Relaxed point defects in B4C (Cm)

Each is one defect in a periodic cell, named by the atoms that it adds and removes. Nearby atoms may have rearranged, and its site needn't be the most stable one. Unless it was free, the lattice is the bulk crystal's, which may come from another functional.

One B vacancy (B95C24, net moment 1 μB), relaxed in r2SCAN:
119
Lattice="-4.8624 0 8.8414 -8.7529 -5.5945 -0.0006 22.3682 0 -8.8403" pbc="T T T"
B 13.03 -4.67 -7.403
B 17.409 -1.878 -7.396
B 10.188 -4.21 -6.557
B 18.926 -1.363 -6.557
B 14.507 -4.138 -6.528
B 14.507 -1.434 -6.528
B 6.664 -5.587 -6.033
B 11.109 -2.786 -6.033
C 14.685 -2.786 -5.769
C 10.304 -5.583 -5.731
B 8.96 -5.583 -5.256
C 7.62 -5.584 -4.748
C 11.958 -2.786 -4.716
C 4.151 -5.585 -4.443
B 11.182 -5.583 -4.416
C 8.534 -2.786 -4.433
B 15.49 -2.786 -4.42
B 7.671 -4.223 -3.886
B 12.092 -4.131 -3.914
B 12.092 -1.441 -3.914
B 16.412 -1.353 -3.89
B 4.803 -4.686 -3.069
B 9.181 -3.685 -3.067
B 9.181 -1.886 -3.067
B 13.56 -0.894 -3.064
B 1.85 -4.682 -2.986
B 10.617 -4.656 -2.993
B 6.228 -3.695 -2.978
B 6.228 -1.876 -2.978
B 14.97 -1.872 -2.985
B 10.617 -0.915 -2.993
B -1.01 -4.207 -2.144
B 3.364 -4.163 -2.136
B 7.746 -4.209 -2.138
B 12.13 -4.157 -2.141
B 3.364 -1.408 -2.137
B 7.746 -1.362 -2.138
B 12.131 -1.414 -2.141
B 16.496 -1.364 -2.142
B -4.512 -5.583 -1.62
B 4.241 -5.583 -1.619
B -0.138 -2.786 -1.624
B 8.621 -2.786 -1.621
B 6.826 -2.786 -1.503
B 11.2 0 -1.507
C -0.881 -5.58 -1.314
C 7.872 -5.585 -1.314
C 3.497 -2.786 -1.309
C 12.251 -2.786 -1.313
B -2.224 -5.583 -0.837
B 6.529 -5.583 -0.836
B 2.152 -2.786 -0.835
B 10.906 -2.786 -0.838
C -3.563 -5.584 -0.328
C 5.19 -5.581 -0.327
C 0.812 -2.786 -0.328
C 9.567 -2.786 -0.327
C -7.035 -5.57 -0.011
B -0.01 -5.582 0.008
B 8.743 -5.584 0.009
C -2.658 -2.786 -0.017
B 4.366 -2.786 0.017
C 6.107 -2.786 -0.006
B 13.116 -2.786 0.011
C 10.471 -0.002 -0.01
B -3.516 -4.223 0.535
B 0.864 -4.15 0.537
B 5.24 -4.222 0.539
B 9.6 -4.143 0.537
B 0.864 -1.421 0.537
B 9.6 -1.429 0.537
B 5.24 -1.35 0.539
B 13.99 -1.348 0.536
B -6.394 -4.664 1.375
B -0.582 -4.679 1.446
B 2.372 -4.692 1.366
B -4.959 -3.693 1.444
B -2.006 -3.687 1.356
B 6.756 -3.695 1.36
B -2.006 -1.884 1.356
B 6.756 -1.877 1.36
B -0.582 -0.892 1.446
B 2.372 -0.879 1.366
B 8.167 -0.902 1.439
B 11.112 -0.908 1.376
B 3.803 -3.698 1.452
B 3.803 -1.873 1.452
B -3.442 -4.209 2.284
B 0.936 -4.163 2.285
B 0.936 -1.409 2.285
B 5.325 -1.361 2.284
B -6.952 -5.579 2.808
B -2.568 -2.786 2.802
B -8.74 -5.577 2.922
B 0.013 -5.589 2.923
B -4.366 -2.786 2.912
B 4.412 -2.786 2.926
C -3.311 -5.583 3.11
C 1.065 -2.786 3.11
B -4.656 -5.582 3.585
B -0.279 -2.786 3.585
C -5.996 -5.582 4.092
C -1.619 -2.786 4.092
C -9.465 -5.581 4.398
B -2.433 -5.583 4.425
C -5.108 -2.786 4.393
B 1.937 -2.786 4.43
B -5.957 -4.218 4.95
B -1.571 -4.147 4.955
B -1.571 -1.425 4.955
B 2.809 -1.348 4.955
B -8.808 -4.678 5.776
B -4.443 -3.688 5.768
B -4.443 -1.883 5.768
B -0.059 -0.885 5.772
B -7.398 -3.7 5.855
B -3.013 -0.89 5.856
B -11.168 -5.571 7.333
B -6.802 -2.786 7.326

One interstitial S atom (B96C24S, charge -2), loosely relaxed in r2SCAN:
121
Lattice="-4.8624 0 8.8414 -8.7529 -5.5945 -0.0006 8.7529 -5.5945 0.0006" pbc="T T T"
B -4.395 -8.358 0.028
B 0.909 -9.736 0.494
B 0.949 -7.094 0.524
B -3.513 -6.953 0.536
B 5.006 -6.746 0.541
B -3.576 -4.393 0.538
B 0.91 -4.226 0.535
B 5.23 -4.16 0.534
B 0.886 -1.395 0.512
B -2.082 -1.468 1.158
B -2.004 -9.272 1.348
B -6.365 -6.475 1.347
B -6.356 -4.681 1.307
B -2.069 -4.418 1.264
B -0.53 -10.171 1.414
B -1.991 -7.508 1.355
B 3.784 -7.516 1.443
B 2.409 -6.541 1.362
B 2.416 -4.729 1.354
B -4.921 -3.713 1.397
S -1.184 -2.939 1.445
B -0.581 -0.696 1.417
B -4.953 -7.47 1.465
B -0.474 -6.674 1.452
B -0.502 -4.996 1.5
B 3.804 -3.681 1.466
B -3.432 -9.794 2.286
B 0.98 -9.748 2.255
B 1.012 -7.086 2.29
B -7.785 -7.008 2.265
B -3.439 -6.98 2.303
B 5.289 -6.931 2.277
B -3.486 -4.304 2.321
B 1.009 -4.219 2.292
B -2.557 -8.387 2.809
B -6.929 -5.584 2.787
B 1.862 -5.63 2.806
B -4.364 -8.389 2.94
B 0.093 -5.684 2.949
B -8.714 -5.555 2.896
B -4.342 -2.815 2.882
B -2.626 -2.804 2.905
C 1.135 -8.427 3.118
C 5.45 -5.563 3.122
C 1.062 -2.813 3.096
C -3.33 -5.664 3.188
B -0.421 -2.848 3.19
B -0.224 -8.4 3.569
B -4.67 -5.611 3.62
B 4.12 -5.554 3.592
C -1.57 -8.384 4.079
C -6.017 -5.594 4.099
C 2.79 -5.578 4.092
C -1.618 -2.8 4.102
C -5.106 -8.377 4.427
B -11.169 -5.583 4.421
C -9.439 -5.578 4.389
C -0.68 -5.607 4.416
B -6.755 -2.811 4.421
C -5.035 -2.819 4.389
B 1.89 -2.79 4.437
B -2.412 -5.614 4.452
B 2.877 -6.957 4.912
B -1.552 -4.153 4.948
B -1.535 -1.44 4.931
B -1.545 -9.745 4.95
B -1.526 -7.037 4.968
B -5.968 -6.948 4.983
B -5.924 -4.251 4.981
B 2.791 -4.222 4.975
B -4.38 -1.908 5.738
B -4.464 -9.29 5.798
B -4.461 -7.477 5.807
B 1.437 -7.462 5.786
B -8.796 -6.489 5.76
B -0.012 -6.481 5.786
B -8.789 -4.688 5.774
B -0.047 -4.685 5.77
B -4.415 -3.728 5.787
B -2.98 -0.906 5.833
B -3.008 -10.266 5.854
B -7.4 -7.476 5.875
B -2.991 -6.522 5.879
B -2.991 -4.706 5.865
B -7.36 -3.684 5.868
B 1.353 -3.694 5.873
B 2.978 -6.932 6.627
B -1.476 -9.764 6.696
B -1.455 -7.017 6.709
B -1.488 -4.166 6.69
B 2.825 -4.247 6.742
B -1.489 -1.419 6.672
B -5.93 -6.926 6.765
B -5.872 -4.223 6.759
B -5.021 -8.388 7.227
B -9.371 -5.616 7.197
B -0.606 -5.554 7.228
B -4.958 -2.788 7.201
B -6.739 -2.695 7.245
B -6.81 -8.387 7.349
B -11.159 -5.592 7.299
B -2.389 -5.609 7.324
C -1.305 -8.392 7.531
C 2.895 -5.63 7.536
C -1.346 -2.786 7.519
C -5.838 -5.575 7.645
B -2.65 -8.399 7.982
B -2.681 -2.794 7.997
B 1.515 -6.098 8.156
C -3.997 -8.405 8.461
C -8.535 -5.662 8.492
B -7.096 -5.266 8.512
C -4.014 -2.807 8.518
C -7.505 -2.034 8.486
C 0.214 -5.435 8.56
B -4.888 -11.148 8.788
C -7.521 -8.376 8.839
B -4.802 -5.673 8.832
C -11.887 -5.585 8.785
C -3.093 -5.629 8.818
B -9.088 -2.749 8.803

One interstitial S atom (B96C24S), loosely relaxed in r2SCAN:
121
Lattice="-4.8624 0 8.8414 -8.7529 -5.5945 -0.0006 8.7529 -5.5945 0.0006" pbc="T T T"
B -0.019 -0.02 0.013
B 0.859 -9.785 0.533
B 0.946 -7.114 0.514
B -3.478 -6.922 0.517
B 5.085 -6.842 0.518
B 1.14 -4.276 0.475
B -3.67 -4.204 0.511
B 5.297 -4.185 0.505
B 0.893 -1.461 0.528
B -1.963 -9.266 1.342
B -1.958 -7.472 1.337
B 2.411 -6.553 1.323
B 2.572 -4.782 1.337
B -6.416 -4.709 1.348
B -2.48 -3.391 1.343
B -0.563 -10.272 1.445
B -4.928 -7.469 1.418
B 3.718 -7.487 1.426
B -0.465 -6.594 1.439
B -6.368 -6.503 1.352
B -5.07 -3.679 1.43
B 3.888 -3.695 1.421
B -2.23 -1.665 1.378
B -0.13 -4.964 1.466
S -0.85 -3.473 1.489
B -0.631 -0.869 1.453
B -3.391 -9.765 2.263
B 1.036 -7.096 2.291
B -3.414 -6.929 2.259
B 5.136 -6.87 2.304
B 1.245 -4.257 2.291
B -7.812 -4.206 2.291
B -3.598 -4.152 2.304
B 0.968 -1.464 2.288
B -2.53 -8.355 2.784
B 1.971 -5.682 2.807
B -6.936 -5.621 2.804
B -4.329 -8.362 2.895
B 0.202 -5.695 2.94
B -8.733 -5.616 2.919
B -4.498 -2.743 2.945
B -2.784 -2.669 2.888
C 1.106 -8.445 3.125
C -3.308 -5.544 3.076
C 5.443 -5.504 3.114
C 1.113 -2.874 3.095
B -0.391 -2.901 3.178
B -0.247 -8.411 3.575
B -4.642 -5.581 3.589
B 4.138 -5.57 3.642
C -1.638 -2.733 4.015
C -1.587 -8.38 4.073
C -5.982 -5.589 4.096
C 2.816 -5.63 4.151
B -2.424 -11.18 4.422
C -5.064 -8.385 4.392
C -9.45 -5.593 4.401
B -2.404 -5.555 4.378
C -0.64 -5.581 4.362
C -5.138 -2.788 4.442
B 1.936 -2.799 4.417
B -6.827 -2.819 4.471
B -1.56 -9.744 4.943
B -5.921 -6.957 4.948
B -1.529 -7.005 4.905
B -1.544 -4.103 4.881
B -1.547 -1.438 4.926
B 2.809 -6.973 5.001
B -5.949 -4.244 4.986
B 2.825 -4.232 4.955
B -0.03 -6.475 5.748
B -0.031 -4.666 5.72
B -4.417 -9.287 5.766
B -7.37 -7.471 5.847
B -4.405 -7.485 5.761
B -8.797 -6.49 5.756
B -2.976 -6.479 5.813
B -8.81 -4.691 5.772
B -2.984 -4.664 5.827
B -4.436 -3.702 5.786
B 1.386 -3.691 5.849
B -4.433 -1.909 5.803
B -3.001 -10.28 5.855
B 1.367 -7.483 5.879
B -7.393 -3.711 5.898
B -2.999 -0.91 5.855
B -1.465 -6.995 6.637
B -1.464 -4.146 6.642
B -1.492 -9.758 6.687
B -5.85 -6.962 6.7
B -5.87 -4.222 6.746
B 2.896 -4.214 6.696
B -5.867 -1.38 6.739
B -1.473 -1.414 6.68
B -4.98 -8.393 7.21
B -9.363 -5.584 7.206
B -0.594 -5.556 7.156
B -6.768 -8.377 7.317
B -11.161 -5.595 7.329
B -2.347 -5.609 7.273
B -4.979 -2.815 7.262
B -6.829 -2.769 7.37
C -1.409 -8.354 7.463
C 3.002 -5.585 7.537
C -1.284 -2.791 7.491
C -5.694 -5.604 7.574
B -2.74 -8.421 7.941
B -2.624 -2.779 7.937
B -7.046 -5.557 8.029
B 1.652 -5.577 7.997
C -4.042 -8.451 8.504
C -8.409 -5.548 8.5
C 0.299 -5.529 8.473
C -3.94 -2.84 8.495
B -9.198 -8.364 8.827
C -7.468 -8.36 8.808
B -0.612 -8.333 8.814
B -4.708 -5.674 8.812
C -2.985 -5.671 8.776
C -11.898 -5.615 8.82
C -7.719 -2.663 8.791

One interstitial S atom (B96C24S, charge +2), loosely relaxed in r2SCAN:
121
Lattice="-4.8624 0 8.8414 -8.7529 -5.5945 -0.0006 8.7529 -5.5945 0.0006" pbc="T T T"
B 0.886 -9.741 0.521
B -3.483 -6.961 0.523
B 0.886 -7.042 0.521
B 5.143 -6.928 0.487
B -3.603 -4.261 0.484
B 1.001 -4.19 0.465
B 5.272 -4.229 0.523
B 1.01 -1.406 0.463
B -1.982 -7.499 1.348
B -6.306 -6.468 1.338
B 2.374 -6.511 1.344
B -6.376 -4.68 1.341
B 2.443 -4.723 1.338
B -2.222 -1.886 1.349
B -0.552 -10.241 1.437
B -1.982 -9.288 1.35
B -4.918 -7.484 1.425
B 3.75 -7.489 1.431
B -0.554 -6.54 1.438
B -0.498 -4.805 1.448
B -5.002 -3.7 1.432
B -2.211 -3.727 1.354
B 3.834 -3.705 1.427
S -0.672 -2.785 1.455
B -0.485 -0.783 1.455
B 0.964 -9.754 2.285
B -7.675 -7.009 2.297
B -3.419 -6.973 2.274
B 0.961 -7.028 2.284
B 5.229 -6.957 2.319
B -3.523 -4.233 2.317
B 1.068 -4.18 2.297
B 5.334 -4.218 2.273
B -2.543 -8.392 2.796
B -6.892 -5.573 2.803
B 1.857 -5.613 2.803
B -4.34 -8.393 2.908
B -8.694 -5.578 2.932
B 0.054 -5.61 2.931
B -4.464 -2.799 2.922
B -2.723 -2.799 2.924
C 1.074 -8.391 3.108
C -3.312 -5.604 3.106
C 5.44 -5.587 3.107
C 1.149 -2.796 3.132
B -0.335 -2.799 3.299
B -0.268 -8.39 3.598
B -4.64 -5.63 3.629
B 4.112 -5.559 3.628
C -1.608 -8.391 4.088
C -5.982 -5.589 4.107
C 2.769 -5.599 4.106
C -1.621 -2.8 4.06
B -6.784 -8.394 4.444
C -5.059 -8.39 4.406
B 1.925 -8.393 4.442
C -9.44 -5.596 4.394
B -2.42 -5.587 4.418
C -0.688 -5.59 4.395
C -5.124 -2.796 4.411
B -2.42 -0.011 4.417
B -1.556 -9.756 4.939
B -1.554 -7.029 4.94
B -1.546 -4.146 4.931
B -1.542 -1.451 4.93
B -5.925 -6.956 4.962
B 2.806 -6.956 4.963
B -5.944 -4.234 4.963
B 2.83 -4.234 4.961
B -8.789 -6.501 5.75
B -0.037 -4.691 5.748
B -2.995 -10.291 5.848
B -4.411 -9.296 5.771
B -4.411 -7.492 5.77
B -0.047 -6.494 5.764
B -8.8 -4.698 5.762
B -2.996 -4.675 5.849
B -4.432 -3.698 5.768
B -4.433 -1.899 5.766
B -2.994 -0.922 5.849
B -7.372 -7.484 5.859
B 1.366 -7.48 5.865
B -2.995 -6.494 5.851
B -7.386 -3.709 5.866
B 1.382 -3.706 5.861
B -1.484 -9.772 6.678
B -5.854 -6.972 6.701
B -1.482 -7.013 6.678
B 2.888 -6.969 6.709
B -5.863 -4.22 6.708
B -1.465 -4.168 6.677
B 2.9 -4.219 6.7
B -1.465 -1.428 6.675
B -4.983 -8.392 7.216
B -9.361 -5.6 7.195
B -0.609 -5.589 7.196
B -4.975 -2.796 7.222
B -6.772 -8.394 7.331
B -11.142 -5.592 7.311
B -2.391 -5.599 7.312
B -6.803 -2.799 7.327
C -1.399 -8.393 7.486
C -5.724 -5.596 7.528
C 3.03 -5.595 7.53
C -1.246 -2.798 7.488
B -2.743 -8.39 7.948
B -2.596 -2.799 7.867
B -7.081 -5.617 7.956
B 1.672 -5.575 7.957
C -3.915 -2.797 8.435
C -4.05 -8.391 8.517
C -8.416 -5.606 8.49
C 0.336 -5.584 8.493
B -9.203 -8.393 8.836
C -7.478 -8.392 8.823
B -0.575 -8.395 8.813
B -13.591 -5.586 8.824
C -11.847 -5.571 8.802
B -4.84 -5.605 8.824
C -3.096 -5.615 8.804
C -7.664 -2.799 8.752

One interstitial S atom (B96C24S, charge -1, atomic moments summing to 0.7 μB), loosely relaxed in r2SCAN:
121
Lattice="-4.8624 0 8.8414 -8.7529 -5.5945 -0.0006 8.7529 -5.5945 0.0006" pbc="T T T"
B -4.366 -8.364 -0.001
B 0.936 -9.725 0.507
B 0.958 -7.09 0.522
B -3.507 -6.917 0.522
B 5.04 -6.85 0.49
B -3.518 -4.248 0.49
B 0.939 -4.224 0.527
B 5.25 -4.199 0.517
B 0.921 -1.407 0.495
B -2.125 -1.531 1.059
B -1.989 -9.276 1.324
B -1.977 -7.504 1.329
B -6.346 -6.482 1.342
B -6.349 -4.687 1.331
B -2.034 -4.408 1.303
B -0.566 -0.712 1.34
B -0.512 -10.181 1.402
B -4.936 -7.478 1.443
B 3.768 -7.508 1.441
B -0.46 -6.668 1.444
B 2.412 -6.535 1.363
B 2.434 -4.732 1.351
B -4.949 -3.718 1.424
B 3.822 -3.694 1.443
B -0.465 -4.989 1.495
S -1.104 -2.928 1.456
B 5.301 -6.943 2.247
B 0.978 -9.758 2.264
B 1.018 -7.087 2.289
B -3.424 -6.976 2.28
B -3.476 -4.26 2.303
B 1.032 -4.219 2.292
B 5.335 -4.206 2.269
B 0.986 -1.425 2.259
B -2.542 -8.388 2.786
B -6.931 -5.595 2.786
B 1.877 -5.633 2.809
B -4.345 -8.389 2.918
B 0.106 -5.683 2.944
B -8.73 -5.579 2.877
B -4.364 -2.801 2.882
B -2.631 -2.795 2.909
C 1.132 -8.429 3.121
C -3.323 -5.643 3.147
C 5.457 -5.577 3.087
C 1.084 -2.815 3.095
B -0.398 -2.82 3.213
B -0.225 -8.397 3.576
B -4.667 -5.606 3.59
B 4.128 -5.571 3.578
C -1.576 -8.384 4.064
C -6.007 -5.588 4.091
C 2.804 -5.585 4.102
C -1.613 -2.788 4.097
C -5.082 -8.375 4.411
C -9.451 -5.588 4.371
B -2.416 -5.597 4.429
C -0.678 -5.604 4.397
B 6.325 -5.593 4.41
B -6.763 -2.807 4.43
C -5.049 -2.797 4.409
B 1.918 -2.788 4.424
B -1.551 -9.75 4.926
B -1.538 -7.029 4.942
B 2.851 -6.948 4.947
B -1.548 -4.144 4.936
B -1.543 -1.439 4.933
B -5.949 -6.943 4.969
B -5.925 -4.246 4.978
B 2.814 -4.218 4.959
B -8.791 -6.489 5.744
B -8.79 -4.691 5.744
B -0.036 -4.684 5.746
B -3.005 -10.272 5.839
B -4.441 -9.276 5.78
B -4.445 -7.466 5.793
B 1.399 -7.461 5.811
B -0.027 -6.484 5.758
B -7.368 -3.697 5.849
B -4.425 -3.712 5.797
B -4.41 -1.898 5.778
B -2.99 -0.904 5.844
B -7.388 -7.472 5.854
B -2.99 -6.502 5.86
B -2.989 -4.689 5.861
B 1.37 -3.694 5.852
B -1.478 -9.768 6.665
B -1.46 -7.013 6.679
B -5.914 -6.922 6.746
B 2.907 -6.939 6.694
B -1.472 -4.166 6.679
B 2.86 -4.218 6.71
B -1.475 -1.413 6.67
B -5.88 -4.225 6.755
B -5.014 -8.375 7.216
B -9.348 -5.597 7.178
B -0.581 -5.568 7.186
B -4.988 -2.791 7.226
B -6.799 -8.378 7.322
B -11.135 -5.586 7.294
B -2.369 -5.605 7.316
B -6.825 -2.728 7.269
C -1.371 -8.395 7.48
C 2.988 -5.574 7.543
C -1.324 -2.786 7.504
C -5.803 -5.58 7.631
B -2.71 -8.399 7.93
B -2.665 -2.802 7.962
B 1.729 -5.761 8.31
C -4.02 -8.402 8.473
C -8.5 -5.593 8.473
C 0.285 -5.523 8.496
B -7.046 -5.318 8.5
C -3.994 -2.814 8.502
C -7.68 -2.546 8.623
B -4.785 -11.133 8.775
C -7.506 -8.372 8.81
B -0.524 -8.366 8.811
B -4.774 -5.667 8.822
C -11.84 -5.579 8.79
C -3.072 -5.629 8.813

One interstitial S atom (B96C24S, charge +1, atomic moments summing to 0.8 μB), loosely relaxed in r2SCAN:
121
Lattice="-4.8624 0 8.8414 -8.7529 -5.5945 -0.0006 8.7529 -5.5945 0.0006" pbc="T T T"
B -0.011 -5.588 0.006
B 1.12 -1.348 0.448
B 0.938 -9.681 0.511
B -3.47 -6.993 0.51
B 0.865 -7.011 0.532
B 5.078 -6.967 0.506
B -3.646 -4.324 0.504
B 5.276 -4.259 0.52
B 0.909 -4.152 0.518
B -1.966 -9.307 1.343
B -1.97 -7.513 1.343
B -6.208 -6.422 1.327
B -6.345 -4.653 1.321
B -2.46 -2.162 1.339
B -0.479 -10.193 1.438
B -4.881 -7.499 1.423
B 3.691 -7.51 1.432
B -0.561 -6.52 1.445
B 2.34 -6.49 1.352
B -0.608 -4.746 1.444
B 2.396 -4.699 1.35
B -2.187 -3.908 1.373
B -5.019 -3.704 1.433
B 3.826 -3.72 1.425
S -0.794 -2.241 1.48
B -0.173 -0.645 1.462
B 1.026 -9.695 2.286
B -7.529 -6.968 2.298
B -3.402 -7.006 2.269
B 0.944 -6.995 2.29
B 5.165 -7.016 2.31
B -3.58 -4.296 2.307
B 5.339 -4.25 2.264
B 0.98 -4.148 2.289
B -2.533 -8.418 2.789
B 1.822 -5.577 2.806
B -6.81 -5.516 2.809
B -4.332 -8.417 2.902
B 0.023 -5.582 2.922
B -8.586 -5.502 2.947
B -2.766 -2.891 2.908
B -4.495 -2.84 2.94
C 1.098 -8.352 3.122
C -3.308 -5.661 3.111
C 5.442 -5.632 3.083
C 1.125 -2.743 3.106
B -0.379 -2.724 3.21
B -0.253 -8.367 3.586
B -4.617 -5.629 3.65
B 4.109 -5.593 3.601
C -1.636 -2.851 4.036
C -1.593 -8.397 4.078
C -5.951 -5.569 4.139
C 2.768 -5.599 4.099
C -5.066 -8.397 4.397
C -9.406 -5.6 4.37
B -2.424 -5.603 4.424
C -0.697 -5.595 4.401
C -5.134 -2.803 4.435
B 1.942 -2.802 4.428
B -2.409 -0.033 4.387
B 1.927 -8.376 4.464
B -1.538 -9.771 4.913
B -1.559 -7.038 4.944
B -1.551 -4.158 4.932
B -1.538 -1.481 4.893
B -5.93 -6.961 4.96
B 2.803 -6.947 4.982
B -5.941 -4.221 4.99
B 2.829 -4.235 4.952
B -8.782 -6.519 5.728
B -8.785 -4.711 5.747
B -2.981 -10.3 5.819
B -4.408 -9.303 5.763
B -4.418 -7.5 5.767
B -0.056 -6.5 5.772
B -0.043 -4.701 5.754
B -4.433 -3.692 5.797
B -4.434 -1.896 5.78
B -2.984 -0.928 5.833
B -7.37 -7.495 5.851
B 1.361 -7.477 5.888
B -3.002 -6.503 5.858
B -3.001 -4.685 5.855
B -7.385 -3.706 5.874
B 1.38 -3.716 5.854
B -1.467 -9.784 6.645
B -1.46 -1.444 6.65
B -5.858 -6.976 6.699
B -1.489 -7.024 6.686
B 2.883 -6.967 6.738
B -5.866 -4.217 6.73
B -1.472 -4.179 6.682
B 2.901 -4.225 6.699
B -4.984 -8.392 7.212
B -9.347 -5.623 7.163
B -0.611 -5.603 7.206
B -6.772 -8.405 7.321
B -11.103 -5.582 7.277
B -2.408 -5.597 7.328
B -4.979 -2.785 7.252
B -6.824 -2.819 7.356
C -1.406 -8.422 7.466
C -5.744 -5.604 7.532
C -1.272 -2.802 7.49
C 3.053 -5.586 7.563
B -2.744 -8.358 7.929
B -2.617 -2.831 7.911
B -7.095 -5.616 7.985
B 1.698 -5.619 8.011
C -4.044 -8.344 8.504
C -8.444 -5.646 8.479
C 0.341 -5.626 8.501
C -3.932 -2.769 8.479
C -7.472 -8.416 8.813
B -0.608 -8.441 8.811
C -3.137 -5.581 8.819
B -13.484 -5.527 8.804
C -11.761 -5.522 8.773
C -7.71 -2.894 8.774
B -0.448 -2.822 8.83

One interstitial Co atom (B96C24Co, charge +3, atomic moments summing to 1.9 μB), loosely relaxed in r2SCAN:
121
Lattice="-4.8624 0 8.8414 -8.7529 -5.5945 -0.0006 8.7529 -5.5945 0.0006" pbc="T T T"
B 4.371 -8.393 0
B 0.865 -9.732 0.519
B 0.865 -7.042 0.516
B 5.242 -6.955 0.527
B -3.466 -6.943 0.512
B -3.51 -4.235 0.528
B 0.796 -4.208 0.466
B 5.287 -4.25 0.514
B 0.8 -1.388 0.461
B -1.988 -9.29 1.349
B -1.986 -7.504 1.344
B -6.337 -6.389 1.327
B 2.382 -4.78 1.332
B -2.012 -3.699 1.342
Co 2.095 -2.791 1.33
B -2.01 -1.9 1.34
B -0.577 -10.264 1.441
B -4.857 -7.454 1.436
B 3.813 -7.487 1.443
B -0.58 -6.516 1.44
B 2.374 -6.531 1.361
B -0.608 -4.703 1.429
B -6.384 -4.647 1.359
B -4.938 -3.697 1.444
B 3.9 -3.725 1.442
B -0.602 -0.89 1.434
B 0.936 -9.743 2.284
B -7.882 -6.961 2.321
B -3.403 -6.954 2.294
B 0.935 -7.032 2.282
B 5.323 -6.966 2.284
B -3.43 -4.221 2.284
B 0.864 -4.226 2.314
B 5.349 -4.236 2.292
B -2.528 -8.393 2.804
B -6.947 -5.563 2.817
B 1.801 -5.618 2.819
B -2.553 -2.797 2.795
B -4.307 -8.393 2.945
B -0.011 -5.637 2.925
B -8.758 -5.545 2.927
B -4.35 -2.797 2.921
C 1.071 -8.389 3.112
C -3.298 -5.59 3.108
C 5.453 -5.599 3.111
C 1.144 -2.789 3.074
B -0.272 -2.804 3.436
B -0.265 -8.387 3.62
B -4.637 -5.575 3.6
B 4.112 -5.618 3.599
C -1.609 -8.391 4.099
C -5.987 -5.589 4.082
C 2.763 -5.597 4.081
C -1.563 -2.797 4.071
B -6.782 -8.392 4.431
C -5.056 -8.392 4.405
C -9.46 -5.584 4.405
B -2.431 -5.592 4.426
C -0.709 -5.603 4.406
B -6.805 -2.797 4.426
C -5.078 -2.796 4.402
B -2.431 -0.005 4.427
B -5.933 -6.947 4.946
B -5.94 -4.233 4.949
B -1.545 -4.159 4.935
B 2.825 -4.242 4.944
B -1.541 -1.437 4.934
B -1.568 -9.751 4.957
B -1.567 -7.033 4.956
B 2.811 -6.954 4.951
B -4.42 -9.297 5.766
B -7.384 -7.48 5.845
B -4.423 -7.487 5.765
B -8.796 -6.489 5.762
B -0.053 -6.502 5.775
B -8.803 -4.693 5.772
B -0.045 -4.703 5.761
B -4.432 -3.7 5.763
B 1.37 -3.714 5.845
B -4.432 -1.895 5.762
B -3.005 -10.285 5.857
B 1.368 -7.484 5.86
B -3.006 -6.498 5.859
B -3.002 -4.672 5.851
B -7.383 -3.705 5.859
B -3 -0.921 5.854
B -1.487 -9.762 6.7
B -5.864 -6.973 6.686
B -1.49 -7.019 6.699
B 2.882 -6.961 6.697
B -5.869 -4.228 6.694
B -1.482 -4.173 6.688
B 2.896 -4.219 6.686
B -1.48 -1.421 6.688
B -4.987 -8.393 7.205
B -9.368 -5.591 7.218
B -0.618 -5.596 7.219
B -5.016 -2.8 7.194
B -6.777 -8.392 7.314
B -11.162 -5.589 7.322
B -2.412 -5.597 7.319
B -6.796 -2.8 7.333
C -1.351 -8.391 7.522
C -5.746 -5.604 7.508
C 3.011 -5.588 7.513
C -1.301 -2.798 7.511
B -2.692 -2.788 7.787
B -2.7 -8.386 7.966
B -7.094 -5.582 7.972
B 1.66 -5.61 7.973
C -4.037 -8.391 8.496
C -8.421 -5.588 8.506
C 0.331 -5.6 8.504
C -3.997 -2.789 8.486
B -4.908 -11.138 8.837
B -9.182 -8.393 8.815
C -7.479 -8.393 8.812
C -11.896 -5.569 8.802
B -4.908 -5.637 8.828
C -3.156 -5.611 8.796
C -7.514 -2.798 8.82
